Relaxed surfaces of SrLiAs (P63/mmc)

Miller indices refer to the conventional cell with roughly a = 4.4 Å, c = 8.2 Å. A slab's termination, or an adsorbate's site, needn't be the most stable one. Unless it was free, the lattice is the bulk crystal's, which may come from another functional.

A (10-11) slab (16 As, 16 Li and 16 Sr atoms), relaxed in r2SCAN+rVV10 with the first 18 atoms held:
48
Lattice="8.9452 0 0 2.2363 9.0035 0 0 0 29.3864" pbc="T T F"
As 4.473 4.392 12.654
As 8.945 4.392 12.654
Sr 2.236 2.002 12.945
Sr 6.709 2.002 12.945
As 2.236 8.616 13.236
As 6.709 8.616 13.236
Li 4.473 8.061 14.402
Li 8.945 8.061 14.402
Sr 2.236 5.671 14.693
Sr 6.709 5.671 14.693
Li 4.473 3.281 14.985
Li 8.945 3.281 14.985
As 2.236 2.726 16.15
As 6.709 2.726 16.15
Sr 4.473 0.336 16.442
Sr 8.945 0.336 16.442
As 4.473 6.95 16.733
As 8.945 6.95 16.733
Sr 0.062 0.067 8.015
Li 4.563 6.426 8.096
Li 8.81 6.673 8.105
As 2.222 6.159 9.03
Li 4.454 0.026 9.237
As 6.701 6.13 9.229
Sr 8.936 3.73 9.525
As 6.798 1.3 9.625
Sr 4.497 3.45 9.607
As 2.166 1.355 9.682
Li 8.947 0.816 10.987
Sr 4.528 7.441 11.227
Sr 8.888 7.455 11.244
Li 6.697 5.029 11.543
Li 2.251 5.053 11.477
Li 2.248 6.313 17.843
Li 6.694 6.289 17.909
Sr 9.003 3.886 18.143
Sr 4.417 3.901 18.16
Li 6.707 1.522 18.4
As 4.543 0.983 19.704
As 8.856 1.038 19.761
Sr 4.448 7.891 19.779
Sr 8.954 7.612 19.862
Li 2.255 2.313 20.15
As 2.244 5.212 20.158
As 6.723 5.183 20.356
Li 9.08 4.669 21.281
Li 4.382 4.916 21.291
Sr 6.647 2.271 21.372

A (10-11) slab (8 As, 8 Li and 8 Sr atoms), relaxed in r2SCAN+rVV10 with the first 9 atoms held:
24
Lattice="4.4726 0 0 2.2363 9.0035 0 0 0 29.095" pbc="T T F"
As 4.473 4.392 12.654
Sr 2.236 2.002 12.945
As 2.236 8.616 13.236
Li 4.473 8.061 14.402
Sr 2.236 5.671 14.693
Li 4.473 3.281 14.985
As 2.236 2.726 16.15
Sr 4.473 0.336 16.442
As 4.473 6.95 16.733
Li 4.473 6.298 7.813
Sr 2.236 8.953 7.922
As 2.236 6.058 9.07
Sr 4.473 3.666 9.583
As 2.236 1.287 9.652
Li 4.473 0.766 10.989
Sr 4.473 7.35 11.215
Li 2.236 5.029 11.538
Li 2.236 6.305 17.908
Sr 4.473 3.831 18.169
As 4.473 0.945 19.67
Sr 4.473 7.695 19.926
Li 2.236 2.259 20.186
As 2.236 5.095 20.176
Li 4.473 4.39 21.297

A (10-10) slab (8 As, 8 Li and 8 Sr atoms), relaxed in r2SCAN+rVV10:
24
Lattice="4.4726 0 0 0 8.1278 0 0 0 30.8935" pbc="T T F"
Sr 0 3.575 8.331
As 2.236 1.696 8.858
Li 0 0.45 9.029
Li 2.236 6.938 8.983
As 0 6.169 10.107
Sr 2.236 4.171 11.515
Sr 2.236 0.336 11.698
Li 0 6.19 12.782
As 0 2.289 12.936
As 2.236 6.265 14.072
Li 2.236 2.37 14.242
Sr 0 0.232 15.4
Sr 0 4.296 15.493
Li 2.236 6.434 16.652
As 2.236 2.201 16.821
As 0 6.353 17.957
Li 0 2.126 18.111
Sr 2.236 4.4 19.196
Sr 2.236 0.107 19.378
As 0 2.105 20.786
Li 2.236 2.874 21.91
Li 0 4.514 21.865
As 2.236 5.76 22.036
Sr 0 7.639 22.562

A (11-20) slab (10 As, 10 Li and 10 Sr atoms), relaxed in r2SCAN+rVV10:
30
Lattice="7.7467 0 0 0 8.1278 0 0 0 24.3452" pbc="T T F"
Li 7.737 3.797 6.681
Li 7.74 7.86 6.681
As 6.319 1.764 7.581
As 1.411 5.828 7.581
Sr 3.864 3.795 7.882
Sr 3.866 7.859 7.882
As 2.61 1.763 9.921
Sr 7.739 3.796 9.862
As 5.119 5.827 9.921
Sr 7.738 7.859 9.862
Li 5.195 1.766 9.966
Li 2.535 5.83 9.966
Li 1.296 1.764 12.157
As 6.492 1.764 12.157
Sr 3.865 3.796 12.157
As 1.238 5.828 12.157
Li 6.434 5.828 12.157
Sr 3.865 7.86 12.157
Li 5.195 1.762 14.348
Li 2.535 5.825 14.348
As 2.61 1.764 14.393
As 5.119 5.828 14.393
Sr 7.738 3.796 14.452
Sr 7.739 7.86 14.452
Sr 3.866 3.796 16.432
Sr 3.864 7.86 16.432
As 6.319 1.764 16.733
As 1.411 5.828 16.733
Li 7.74 3.795 17.633
Li 7.737 7.859 17.633

A (10-12) slab (10 As, 10 Li and 10 Sr atoms), relaxed in r2SCAN+rVV10:
30
Lattice="4.4726 0 0 0 11.2282 0 0 0 27.5499" pbc="T T F"
Li 0 5.845 7.533
As 2.236 0.561 7.968
Sr 0 2.662 8.027
Sr 2.236 8.644 8.404
As 2.236 5.382 8.486
Li 0 10.913 8.63
Li 2.236 3.408 10.314
As 0 9.065 10.514
Sr 0 5.829 10.905
Sr 2.236 0.298 11.034
As 0 2.677 11.437
Li 2.236 8.221 11.524
As 2.236 6.464 13.313
Li 0 0.907 13.365
Sr 2.236 3.211 13.775
Sr 0 8.825 13.775
Li 0 5.516 14.185
As 2.236 11.187 14.237
Li 2.236 9.43 16.026
As 0 3.746 16.113
Sr 2.236 6.124 16.516
Sr 0 0.593 16.645
As 0 8.586 17.036
Li 2.236 3.014 17.236
Li 0 6.738 18.92
As 2.236 1.04 19.064
Sr 2.236 9.006 19.146
Sr 0 3.76 19.523
As 2.236 5.861 19.582
Li 0 0.577 20.017

A (20-21) slab (12 As, 12 Li and 12 Sr atoms), relaxed in r2SCAN+rVV10 with the first 15 atoms held:
36
Lattice="4.4726 0 0 2.2363 16.7106 0 0 0 28.9016" pbc="T T F"
As 4.473 8.686 12.41
Sr 2.236 14.915 12.567
As 2.236 4.433 12.724
Li 4.473 12.639 13.352
Sr 4.473 2.158 13.509
Li 2.236 8.387 13.666
As 4.473 16.592 14.294
Sr 4.473 6.111 14.451
As 2.236 12.34 14.608
Li 2.236 3.835 15.236
Sr 4.473 10.064 15.393
Li 2.236 16.293 15.55
As 2.236 7.788 16.178
Sr 4.473 14.017 16.335
As 4.473 3.536 16.492
Li 2.236 5.385 7.767
As 4.473 5.193 9.004
Li 2.236 14.181 9.624
Sr 2.236 2.733 9.83
Li 4.473 16.07 10.394
As 4.473 0.616 10.506
Sr 2.236 6.868 10.686
As 4.473 13.324 10.867
Li 4.473 4.621 11.44
Sr 2.236 11.055 11.533
Li 2.236 11.597 17.04
Sr 2.236 1.298 17.097
Li 4.473 7.425 17.41
Sr 2.236 5.204 18.167
As 2.236 15.701 18.223
As 4.473 11.431 18.485
Sr 2.236 9.041 19.136
Li 4.473 15.806 19.389
Sr 2.236 13.075 19.806
As 4.473 6.856 19.944
Li 2.236 6.518 21.178
